Relaxed structures from a DFT study of the aqueous equilibrium [Sn(H2O)5]²⁺ + H3SiO4⁻ ⇌ [Sn(H3SiO4)(H2O)3]⁺ + 2 H2O; ligand, in any protonation state: silicate

They can include metastable forms and fragments. Learned potentials proposed many of the starting structures.

A dissolved species (9 H, 7 O, 1 Si and 1 Sn atoms, charge +1, singlet), relaxed in B3LYP-D4 in a continuum of water:
18
pbc="F F F"
Sn 1.597 1.155 -0.586
O -0.277 0.496 -1.194
Si -1.543 -0.157 -0.454
O -2.752 -0.639 -1.45
O -0.913 -1.457 0.38
O -2.301 0.873 0.573
O 2.266 -0.643 -2.096
O 1.595 -0.648 0.902
O 0.125 2.046 1.453
H 0.466 1.731 2.307
H 3.164 -0.989 -1.953
H 1.738 -0.398 1.831
H -2.571 -1.342 -2.091
H -1.487 -1.954 0.982
H -1.663 1.427 1.069
H 0.169 3.016 1.508
H 1.678 -1.417 -2.046
H 0.71 -1.101 0.867

A dissolved species (7 H, 6 O, 1 Si and 1 Sn atoms, charge +1, singlet), relaxed in B3LYP-D4 in a continuum of water:
15
pbc="F F F"
Sn -0.784 1.397 -1.989
O -1.429 0.741 -0.126
Si -0.747 -0.138 1.028
O 0.626 0.661 1.479
O -0.371 -1.589 0.321
O -1.631 -0.348 2.384
O 1.202 1.905 -0.877
O 0.03 -0.769 -2.235
H 1.243 1.502 0.028
H 1.233 0.278 2.13
H 0.92 -0.856 -2.618
H 0.077 -2.283 0.828
H -2.425 -0.903 2.357
H 2.03 1.673 -1.331
H 0.027 -1.27 -1.379

A dissolved species (9 H, 7 O, 1 Si and 1 Sn atoms, charge +1, singlet), relaxed in B3LYP-D4 in a continuum of water:
18
pbc="F F F"
Sn 2.049 0.681 0.187
O 0.269 1.275 -0.7
Si -1.258 0.802 -0.601
O -1.512 -0.771 -1.02
O -1.702 1.019 0.986
O -2.167 1.71 -1.618
O 2.201 -0.627 -1.954
O 0.932 -1.398 0.66
O 0.728 1.146 2.248
H -0.23 1.073 2.02
H 1.357 -1.039 -2.205
H 1.407 -2.185 0.341
H -0.949 -1.406 -0.544
H -2.523 0.618 1.307
H -3.1 1.484 -1.747
H 0.882 0.519 2.974
H 2.846 -1.354 -1.94
H 0.769 -1.549 1.608

A dissolved species (7 H, 6 O, 1 Si and 1 Sn atoms, charge +1, singlet), relaxed in B3LYP-D4 in a continuum of water:
15
pbc="F F F"
Sn -0.955 1.37 -1.995
O -1.51 0.703 -0.107
Si -0.769 -0.157 1.019
O 0.622 0.657 1.404
O -0.367 -1.607 0.326
O -1.743 -0.347 2.315
O 1.066 1.914 -0.97
O -0.108 -0.784 -2.264
H 1.875 1.692 -1.463
H 1.277 0.275 2.009
H 0.767 -0.855 -2.684
H 0.189 -2.247 0.796
H -1.436 -0.841 3.091
H 1.152 1.508 -0.07
H -0.06 -1.28 -1.407

A dissolved species (9 H, 7 O, 1 Si and 1 Sn atoms, charge +1, singlet), relaxed in B3LYP-D4 in a continuum of water:
18
pbc="F F F"
Sn -0.417 -1.573 1.192
O -1.672 2.815 0.24
Si -0.671 1.566 -0.136
O -1.155 0.29 0.714
O -0.81 1.386 -1.771
O 0.897 1.94 0.203
O -1.843 -2.234 -0.684
O 1.621 -0.109 1.971
O 1.017 -1.338 -0.678
H -1.767 -1.65 -1.459
H 2.476 -0.566 1.901
H 0.963 -2.073 -1.314
H -0.18 0.784 -2.196
H -1.573 3.647 -0.246
H 1.962 -1.225 -0.477
H 1.323 1.344 0.855
H -1.71 -3.136 -1.022
H 1.538 0.132 2.909

A dissolved species (9 H, 7 O, 1 Si and 1 Sn atoms, charge +1, singlet), relaxed in B3LYP-D4 in a continuum of water:
18
pbc="F F F"
Sn 1.578 0.807 1.027
O 0.346 1.106 -0.618
Si -0.649 0.179 -1.472
O -1.667 -0.496 -0.337
O -1.507 0.966 -2.623
O 0.124 -0.992 -2.322
O 0.064 2.485 1.954
O 2.021 -1.475 -0.279
O -0.108 -0.589 1.849
H -2.306 -1.17 -0.617
H -2.136 1.649 -2.346
H 0.863 -1.385 -1.813
H 0.045 2.536 2.925
H -0.862 2.362 1.682
H 1.86 -2.252 0.283
H 2.955 -1.544 -0.54
H 0.19 -1.482 2.092
H -0.811 -0.705 1.154

A dissolved species (11 H, 8 O, 1 Si and 1 Sn atoms, charge +1, singlet), relaxed in B3LYP-D4 in a continuum of water:
21
pbc="F F F"
Sn 1.32 0.758 0.502
O 0.067 1.022 -1.175
Si -0.791 0.039 -2.103
O -1.797 -0.769 -1.043
O -1.667 0.778 -3.276
O 0.113 -1.036 -2.954
O -0.204 2.441 1.366
O 1.834 -1.592 -0.806
O -0.384 -0.669 1.236
O 1.359 0.502 3.377
H -2.331 -1.508 -1.372
H -2.359 1.402 -3.01
H 0.827 -1.423 -2.404
H -0.357 2.374 2.325
H -1.085 2.401 0.956
H 1.577 -2.364 -0.274
H 2.79 -1.692 -0.948
H -0.08 -1.524 1.583
H -1.011 -0.867 0.491
H 1.711 1.312 3.779
H 0.468 0.413 3.75

A dissolved species (11 H, 8 O, 1 Si and 1 Sn atoms, charge +1, singlet), relaxed in B3LYP-D4 in a continuum of water:
21
pbc="F F F"
Sn 1.308 0.75 0.506
O 0.057 1.014 -1.173
Si -0.801 0.031 -2.1
O -1.81 -0.774 -1.041
O -1.676 0.771 -3.275
O 0.101 -1.045 -2.949
O -0.224 2.431 1.364
O 1.828 -1.597 -0.805
O -0.395 -0.679 1.238
O 1.353 0.502 3.381
H -2.343 -1.514 -1.371
H -2.368 1.394 -3.01
H 0.816 -1.431 -2.4
H -0.403 2.358 2.317
H -1.094 2.402 0.93
H 1.578 -2.37 -0.273
H 2.783 -1.691 -0.952
H -0.091 -1.535 1.584
H -1.023 -0.875 0.493
H 1.92 1.198 3.748
H 0.485 0.659 3.787

A dissolved species (11 H, 8 O, 1 Si and 1 Sn atoms, charge +1, singlet), relaxed in B3LYP-D4 in a continuum of water:
21
pbc="F F F"
Sn 1.305 0.765 0.51
O 0.054 1.03 -1.168
Si -0.779 0.043 -2.114
O -1.778 -0.796 -1.073
O -1.659 0.783 -3.285
O 0.147 -1.005 -2.973
O -0.209 2.461 1.371
O 1.834 -1.578 -0.798
O -0.406 -0.656 1.232
O 1.347 0.462 3.382
H -2.29 -1.545 -1.414
H -2.356 1.399 -3.016
H 0.856 -1.397 -2.42
H -0.336 2.425 2.334
H -1.1 2.408 0.986
H 1.567 -2.353 -0.275
H 2.792 -1.677 -0.921
H -0.107 -1.5 1.608
H -1.015 -0.875 0.477
H 1.673 1.272 3.804
H 0.46 0.335 3.753

A dissolved species with 12 outer waters (33 H, 19 O, 1 Si and 1 Sn atoms, charge +1, singlet), relaxed in B3LYP-D4 in a continuum of water:
54
pbc="F F F"
Sn 1.813 1.614 0.426
O -0.032 1.635 -0.494
Si -1.484 0.942 -0.448
O -1.607 -0.365 -1.448
O -1.738 0.462 1.109
O -2.651 1.962 -0.976
O 2.525 0.602 -1.686
O 1.722 -0.703 0.908
O 0.304 1.411 2.517
H -0.507 0.966 2.151
H 1.763 0.214 -2.207
H 2.459 -1.189 0.452
H -1.178 -1.181 -1.078
H -2.462 -0.2 1.323
H -2.652 2.843 -0.518
H 0.733 0.756 3.109
H 3.103 -0.17 -1.484
H 1.8 -0.855 1.884
O 0.581 -0.431 -3.219
H 0.6 0.215 -3.969
H -0.275 -0.317 -2.754
O 0.889 1.523 -5.093
H 1.668 1.943 -4.651
H 1.211 1.237 -5.961
O -2.22 -3.648 1.006
H -1.429 -3.265 0.552
H -1.867 -4.123 1.773
O 1.685 -0.76 3.624
H 1.2 -1.474 4.068
H 2.514 -0.667 4.121
O 3.468 -1.826 -0.803
H 4.301 -2.31 -0.702
H 2.896 -2.357 -1.41
O 1.529 -2.859 -2.421
H 1.22 -2.056 -2.907
H 1.547 -3.584 -3.064
O -0.472 4.074 2.262
H -0.683 4.5 3.106
H -0.193 3.161 2.495
O -0.199 -2.377 -0.317
H 0.363 -2.728 -1.046
H 0.413 -1.827 0.219
O 2.951 2.581 -3.589
H 2.96 1.89 -2.888
H 3.831 2.544 -3.994
O -2.485 4.3 0.393
H -1.787 4.2 1.088
H -3.298 4.497 0.882
O -3.59 -1.334 1.639
H -3.82 -1.325 2.596
H -3.14 -2.198 1.475
O -4.286 -1.175 4.332
H -3.599 -0.73 4.853
H -4.394 -2.038 4.763

A dissolved species with 12 outer waters (35 H, 20 O, 1 Si and 1 Sn atoms, charge +1, singlet), relaxed in B3LYP-D4 in a continuum of water:
57
pbc="F F F"
Sn 1.22 1.128 -0.249
O -0.059 1.008 -1.856
Si -1.223 0.264 -2.669
O -2.185 -0.653 -1.686
O -2.215 1.34 -3.414
O -0.61 -0.698 -3.856
O -0.668 2.307 0.829
O 2.346 -0.948 -1.316
O 0.113 -0.572 0.836
O 0.893 -0.241 3.372
H -2.015 -1.622 -1.587
H -2.694 1.978 -2.832
H 0.383 -0.699 -3.96
H -0.587 2.309 1.814
H -1.519 1.822 0.647
H 1.789 -1.731 -1.091
H 3.172 -1.048 -0.769
H 0.374 -0.573 1.797
H 0.303 -1.479 0.476
H 0.704 -0.896 4.061
H 0.332 0.55 3.579
O -1.479 -3.248 -4.3
H -0.747 -3.75 -4.69
H -1.148 -2.318 -4.229
O 3.53 0.196 2.532
H 2.62 0.027 2.862
H 4.12 0.095 3.311
O -0.738 1.909 3.539
H -0.737 2.593 4.226
H -1.673 1.577 3.471
O -3.023 1.072 0.289
H -2.786 0.323 -0.307
H -3.378 1.765 -0.311
O 4.471 -1.067 0.331
H 4.729 -1.968 0.578
H 4.118 -0.657 1.165
O 0.647 -2.896 -0.397
H 0.977 -3.67 0.082
H -0.195 -3.172 -0.844
O -1.305 4.476 -0.747
H -1.003 3.803 -0.093
H -1.499 5.27 -0.227
O -3.435 3.029 -1.626
H -4.208 3.563 -1.862
H -2.732 3.665 -1.334
O -3.223 0.969 3.037
H -3.223 0.945 2.051
H -3.367 0.052 3.314
O 2.064 -0.663 -4.009
H 2.446 -1.424 -4.47
H 2.291 -0.793 -3.054
O 5.316 -0.076 4.656
H 5.3 -0.958 5.061
H 5.142 0.531 5.393
O -1.702 -3.332 -1.625
H -1.649 -3.469 -2.609
H -2.375 -3.944 -1.291
